Relaxed structures from a DFT study of these cases:
- the reaction Hf* + 4 F* → Hf vacancy + HfF4(g) at a top Hf atom (originally bonded to 5 F and 1 O) on amorphous HfO2 with 6.7 F per nm²
- the reaction Hf* + 4 F* + Al(CH3)3(g) → Hf vacancy + HfF3(CH3)(g) + AlF(CH3)2(g) at a top Hf atom (originally bonded to 5 F and 1 O) on amorphous HfO2 with 6.7 F per nm²
- the reaction Hf* + F* + Al(CH3)3(g) → Hf(CH3)* + AlF(CH3)2(g) at a top Hf atom (originally bonded to 5 F and 1 O) on amorphous HfO2 with 6.7 F per nm²
- the reaction Hf* + 4 F* + CH4(g) → Hf vacancy + HfF3(CH3)(g) + HF(g) at a top Hf atom (originally bonded to 5 F and 1 O) on amorphous HfO2 with 6.7 F per nm²
- the reaction Hf* + F* + CH4(g) → Hf(CH3)* + HF(g) at a top Hf atom (originally bonded to 5 F and 1 O) on amorphous HfO2 with 6.7 F per nm²
- a top Hf atom (originally bonded to 5 F and 1 O) carrying 1 CH3 (the surface has 1 F fewer) on amorphous HfO2 with 6.7 F per nm²
- the reaction Hf(CH3)* + 3 F* → Hf vacancy + HfF3(CH3)(g) at a top Hf atom (originally bonded to 5 F and 1 O) on amorphous HfO2 with 6.7 F per nm²

They can include metastable forms and reference structures, such as a clean host or a free molecule. Learned potentials proposed many of the starting structures, and made any amorphous part.

A slab (CF7H9Hf28O55), relaxed in r2SCAN+rVV10 with the first 49 atoms held:
100
Lattice="11.0452 0 0 -0.3012 10.8186 0 0 0 32.5" pbc="T T F"
H 3.936 6.808 6
O 4.147 7.473 6.655
H 0.503 1.544 7.021
H 2.618 3.776 7.005
O 1.034 0.885 7.479
O 1.971 3.436 7.627
H 6.892 8.544 7.691
O 1.544 9.102 7.869
O 9.528 8.735 8.066
Hf 3.057 7.979 8.209
H 4.377 10.627 8.22
O 2.018 6.307 8.3
O 4.565 9.685 8.312
O 6.901 8.257 8.61
Hf -0.088 9.996 8.559
O 10.165 4.413 8.75
Hf 2.333 1.742 8.914
O 4.261 1.958 8.916
Hf 1.026 4.792 8.981
H 6.879 6.044 8.958
O 9.872 0.572 9.287
O 6.962 5.309 9.578
O 7.571 2.533 9.751
Hf 8.725 8.243 9.782
O 1.72 0.124 9.932
Hf 5.617 9.168 10.042
O 1.548 3.061 10.13
Hf 8.717 4.309 10.109
O 3.958 7.954 10.117
Hf 5.618 2.347 10.356
O 9.403 6.454 10.389
O 10.53 9.066 10.431
O 5.564 0.263 10.567
Hf 8.797 1.012 10.78
O 7.66 9.826 10.836
O 0.983 5.385 10.872
O 5.046 4.194 10.951
O 6.887 7.56 10.973
O 9.74 2.813 11.216
Hf 6.206 5.764 11.69
O 1.466 8.172 11.661
Hf 0.733 10.249 11.7
Hf -0.152 6.857 11.828
Hf 0.517 3.438 11.92
O 7.726 4.499 11.956
O 4.279 2.079 12.061
O 6.846 1.814 12.203
Hf 3.387 7.977 12.179
O 5.192 9.052 12.168
O 9.942 0.186 12.272
O 0.973 1.496 12.354
O 4.181 6.144 12.36
O 10.299 5.04 12.61
O 2.767 10.194 12.583
Hf 5.16 0.323 12.651
Hf 7.389 8.705 12.744
Hf 4.037 3.961 12.815
O 9.403 8.116 12.821
O 2.05 4.092 13.187
O 6.85 6.84 13.394
O 6.704 10.459 13.514
Hf 7.39 3.179 13.609
O 5.776 4.396 13.66
O 0.41 9.893 13.732
O 0.401 6.853 13.933
Hf 10.735 1.062 14.001
O 2.975 8.085 14.23
O 8.799 1.778 14.343
O -0.042 3.143 14.255
O 3.798 2.724 14.54
O 4.446 0.107 14.553
Hf 10.302 5.13 14.596
O 8.316 4.737 14.743
Hf 10.127 8.613 14.774
Hf 2.224 10.103 14.758
O 7.865 8.672 14.92
O 1.536 1.173 15.031
O 6.404 1.904 14.978
Hf 1.919 3.303 15.131
Hf 7.789 0.226 15.186
Hf 7.494 6.602 15.246
O 3.307 5.154 15.373
Hf 1.917 6.847 15.403
O 9.517 10.516 15.362
O 9.485 6.821 15.625
O 0.848 5.022 15.849
F 5.529 7.171 15.843
Hf 4.631 1.6 15.91
O 0.959 8.607 15.864
F 3.355 0.015 16.645
F 6.447 0.167 16.732
Hf 4.668 5.475 16.747
F 5.222 3.493 16.808
F 2.868 2.633 16.869
F 6.801 5.509 16.893
F 3.201 7.069 17.015
H 3.072 4.907 18.934
C 4.103 5.268 18.854
H 4.747 4.549 19.371
H 4.148 6.225 19.381

A slab (CF7H9Hf28O55), relaxed in r2SCAN+rVV10 with the first 49 atoms held:
100
Lattice="11.0452 0 0 -0.3012 10.8186 0 0 0 32.5" pbc="T T F"
H 3.936 6.808 6
O 4.147 7.473 6.655
H 0.503 1.544 7.021
H 2.618 3.776 7.005
O 1.034 0.885 7.479
O 1.971 3.436 7.627
H 6.892 8.544 7.691
O 1.544 9.102 7.869
O 9.528 8.735 8.066
Hf 3.057 7.979 8.209
H 4.377 10.627 8.22
O 2.018 6.307 8.3
O 4.565 9.685 8.312
O 6.901 8.257 8.61
Hf -0.088 9.996 8.559
O 10.165 4.413 8.75
Hf 2.333 1.742 8.914
O 4.261 1.958 8.916
Hf 1.026 4.792 8.981
H 6.879 6.044 8.958
O 9.872 0.572 9.287
O 6.962 5.309 9.578
O 7.571 2.533 9.751
Hf 8.725 8.243 9.782
O 1.72 0.124 9.932
Hf 5.617 9.168 10.042
O 1.548 3.061 10.13
Hf 8.717 4.309 10.109
O 3.958 7.954 10.117
Hf 5.618 2.347 10.356
O 9.403 6.454 10.389
O 10.53 9.066 10.431
O 5.564 0.263 10.567
Hf 8.797 1.012 10.78
O 7.66 9.826 10.836
O 0.983 5.385 10.872
O 5.046 4.194 10.951
O 6.887 7.56 10.973
O 9.74 2.813 11.216
Hf 6.206 5.764 11.69
O 1.466 8.172 11.661
Hf 0.733 10.249 11.7
Hf -0.152 6.857 11.828
Hf 0.517 3.438 11.92
O 7.726 4.499 11.956
O 4.279 2.079 12.061
O 6.846 1.814 12.203
Hf 3.387 7.977 12.179
O 5.192 9.052 12.168
O 9.97 0.196 12.26
O 1.008 1.504 12.371
O 4.186 6.15 12.355
O 10.298 5.04 12.615
O 2.781 10.199 12.592
Hf 5.154 0.322 12.691
Hf 7.378 8.717 12.742
Hf 4.023 3.972 12.798
O 9.407 8.117 12.803
O 2.036 4.149 13.177
O 6.845 6.851 13.402
Hf 7.399 3.172 13.618
O 5.774 4.374 13.646
O 6.656 10.439 13.551
O 0.419 9.888 13.694
O 0.397 6.872 13.932
Hf 10.773 1.077 14.005
O 2.983 8.087 14.211
O 8.846 1.791 14.303
O -0.018 3.15 14.271
O 3.761 2.794 14.518
Hf 10.297 5.138 14.598
O 4.368 0.172 14.656
O 8.309 4.753 14.749
Hf 2.212 10.095 14.667
Hf 10.141 8.605 14.752
O 7.921 8.692 14.893
O 1.584 1.142 15.083
O 6.478 1.874 15.077
Hf 1.92 3.351 15.136
Hf 7.895 0.198 15.196
Hf 7.51 6.633 15.252
O 9.603 10.518 15.341
O 3.312 5.239 15.397
Hf 1.916 6.864 15.404
O 9.5 6.83 15.629
O 0.843 5.061 15.848
F 5.555 7.273 15.833
O 0.99 8.657 15.837
Hf 4.675 1.775 15.946
F 5.24 3.645 16.789
Hf 4.667 5.615 16.771
F 7.102 0.022 16.948
F 2.834 2.802 16.875
F 6.806 5.613 16.918
F 3.195 7.181 17.005
F 4.096 0.48 17.265
C 4.126 5.404 18.877
H 3.121 4.974 18.966
H 4.819 4.738 19.401
H 4.11 6.37 19.39

A slab (CF7H9Hf28O55), relaxed in r2SCAN+rVV10 with the first 49 atoms held:
100
Lattice="11.0452 0 0 -0.3012 10.8186 0 0 0 32.5" pbc="T T F"
H 3.936 6.808 6
O 4.147 7.473 6.655
H 0.503 1.544 7.021
H 2.618 3.776 7.005
O 1.034 0.885 7.479
O 1.971 3.436 7.627
H 6.892 8.544 7.691
O 1.544 9.102 7.869
O 9.528 8.735 8.066
Hf 3.057 7.979 8.209
H 4.377 10.627 8.22
O 2.018 6.307 8.3
O 4.565 9.685 8.312
O 6.901 8.257 8.61
Hf -0.088 9.996 8.559
O 10.165 4.413 8.75
Hf 2.333 1.742 8.914
O 4.261 1.958 8.916
Hf 1.026 4.792 8.981
H 6.879 6.044 8.958
O 9.872 0.572 9.287
O 6.962 5.309 9.578
O 7.571 2.533 9.751
Hf 8.725 8.243 9.782
O 1.72 0.124 9.932
Hf 5.617 9.168 10.042
O 1.548 3.061 10.13
Hf 8.717 4.309 10.109
O 3.958 7.954 10.117
Hf 5.618 2.347 10.356
O 9.403 6.454 10.389
O 10.53 9.066 10.431
O 5.564 0.263 10.567
Hf 8.797 1.012 10.78
O 7.66 9.826 10.836
O 0.983 5.385 10.872
O 5.046 4.194 10.951
O 6.887 7.56 10.973
O 9.74 2.813 11.216
Hf 6.206 5.764 11.69
O 1.466 8.172 11.661
Hf 0.733 10.249 11.7
Hf -0.152 6.857 11.828
Hf 0.517 3.438 11.92
O 7.726 4.499 11.956
O 4.279 2.079 12.061
O 6.846 1.814 12.203
Hf 3.387 7.977 12.179
O 5.192 9.052 12.168
O 9.954 0.172 12.263
O 4.171 6.128 12.333
O 0.983 1.489 12.352
Hf 5.17 0.312 12.628
O 10.289 5.043 12.598
O 2.768 10.193 12.569
Hf 7.384 8.697 12.748
Hf 4.061 3.983 12.835
O 9.409 8.098 12.793
O 2.069 3.989 13.178
O 6.742 6.885 13.469
O 6.706 10.465 13.492
Hf 7.44 3.172 13.6
O 5.81 4.325 13.591
O 0.429 9.909 13.729
O 0.396 6.867 13.922
Hf 10.748 1.056 13.989
O -0.083 3.141 14.196
O 3.009 8.123 14.246
O 8.822 1.72 14.304
O 4.47 0.039 14.534
Hf 10.255 5.14 14.579
Hf 10.138 8.603 14.75
O 8.305 4.689 14.832
O 7.931 8.742 14.835
Hf 2.223 10.071 14.754
O 3.852 2.786 14.876
O 6.485 1.881 15.002
O 1.535 1.227 15.077
Hf 1.851 3.293 15.086
O 3.335 5.323 15.09
Hf 7.873 0.141 15.161
Hf 7.458 6.62 15.335
Hf 1.919 6.81 15.373
O 9.589 10.515 15.386
O 9.467 6.826 15.593
O 0.815 5.008 15.77
O 1.002 8.636 15.839
Hf 4.826 1.415 15.929
F 5.997 5.23 16.107
F 3.353 0.063 16.664
F 6.478 0.059 16.687
Hf 4.181 4.801 16.867
F 6.768 7.478 16.912
F 2.561 3.516 17.096
F 2.779 6.481 17.214
F 5.033 2.944 17.373
C 4.759 5.659 18.804
H 4.978 6.728 18.75
H 5.647 5.15 19.197
H 3.947 5.531 19.531

A slab (CF7H9Hf28O55), relaxed in r2SCAN+rVV10 with the first 49 atoms held:
100
Lattice="11.0452 0 0 -0.3012 10.8186 0 0 0 32.5" pbc="T T F"
H 3.936 6.808 6
O 4.147 7.473 6.655
H 0.503 1.544 7.021
H 2.618 3.776 7.005
O 1.034 0.885 7.479
O 1.971 3.436 7.627
H 6.892 8.544 7.691
O 1.544 9.102 7.869
O 9.528 8.735 8.066
Hf 3.057 7.979 8.209
H 4.377 10.627 8.22
O 2.018 6.307 8.3
O 4.565 9.685 8.312
O 6.901 8.257 8.61
Hf -0.088 9.996 8.559
O 10.165 4.413 8.75
Hf 2.333 1.742 8.914
O 4.261 1.958 8.916
Hf 1.026 4.792 8.981
H 6.879 6.044 8.958
O 9.872 0.572 9.287
O 6.962 5.309 9.578
O 7.571 2.533 9.751
Hf 8.725 8.243 9.782
O 1.72 0.124 9.932
Hf 5.617 9.168 10.042
O 1.548 3.061 10.13
Hf 8.717 4.309 10.109
O 3.958 7.954 10.117
Hf 5.618 2.347 10.356
O 9.403 6.454 10.389
O 10.53 9.066 10.431
O 5.564 0.263 10.567
Hf 8.797 1.012 10.78
O 7.66 9.826 10.836
O 0.983 5.385 10.872
O 5.046 4.194 10.951
O 6.887 7.56 10.973
O 9.74 2.813 11.216
Hf 6.206 5.764 11.69
O 1.466 8.172 11.661
Hf 0.733 10.249 11.7
Hf -0.152 6.857 11.828
Hf 0.517 3.438 11.92
O 7.726 4.499 11.956
O 4.279 2.079 12.061
O 6.846 1.814 12.203
Hf 3.387 7.977 12.179
O 5.192 9.052 12.168
O 9.954 0.188 12.267
O 4.198 6.138 12.348
O 0.978 1.492 12.362
Hf 5.16 0.315 12.636
O 10.304 5.045 12.603
O 2.767 10.207 12.568
Hf 7.391 8.692 12.748
O 9.401 8.12 12.825
Hf 4.07 3.983 12.872
O 2.075 3.986 13.155
O 6.834 6.823 13.403
O 6.736 10.464 13.469
Hf 7.446 3.151 13.585
O 5.821 4.35 13.705
O 0.425 9.912 13.737
O 0.38 6.876 13.93
Hf 10.769 1.069 14.008
O -0.05 3.162 14.243
O 2.998 8.132 14.221
O 8.836 1.74 14.332
O 4.486 0.004 14.546
Hf 10.291 5.153 14.588
O 8.328 4.712 14.717
O 3.861 2.724 14.754
Hf 10.133 8.578 14.781
Hf 2.219 10.089 14.757
O 7.82 8.665 14.923
O 6.479 1.842 14.955
O 3.324 5.253 14.997
O 1.555 1.235 15.09
Hf 1.918 3.357 15.111
Hf 7.85 0.144 15.155
Hf 7.401 6.501 15.248
Hf 1.968 6.813 15.361
O 9.553 10.482 15.363
O 9.412 6.806 15.621
O 0.846 5.055 15.803
O 0.992 8.623 15.838
Hf 4.81 1.443 15.91
F 5.44 6.889 15.921
F 6.64 5.059 16.63
F 3.366 0.102 16.68
F 6.483 0.079 16.704
Hf 4.533 5.04 16.689
F 2.821 3.682 16.995
F 3.028 6.667 17.074
F 5.194 3.074 17.165
C 4.57 5.48 18.843
H 4.845 6.526 19.013
H 5.309 4.842 19.339
H 3.597 5.324 19.314
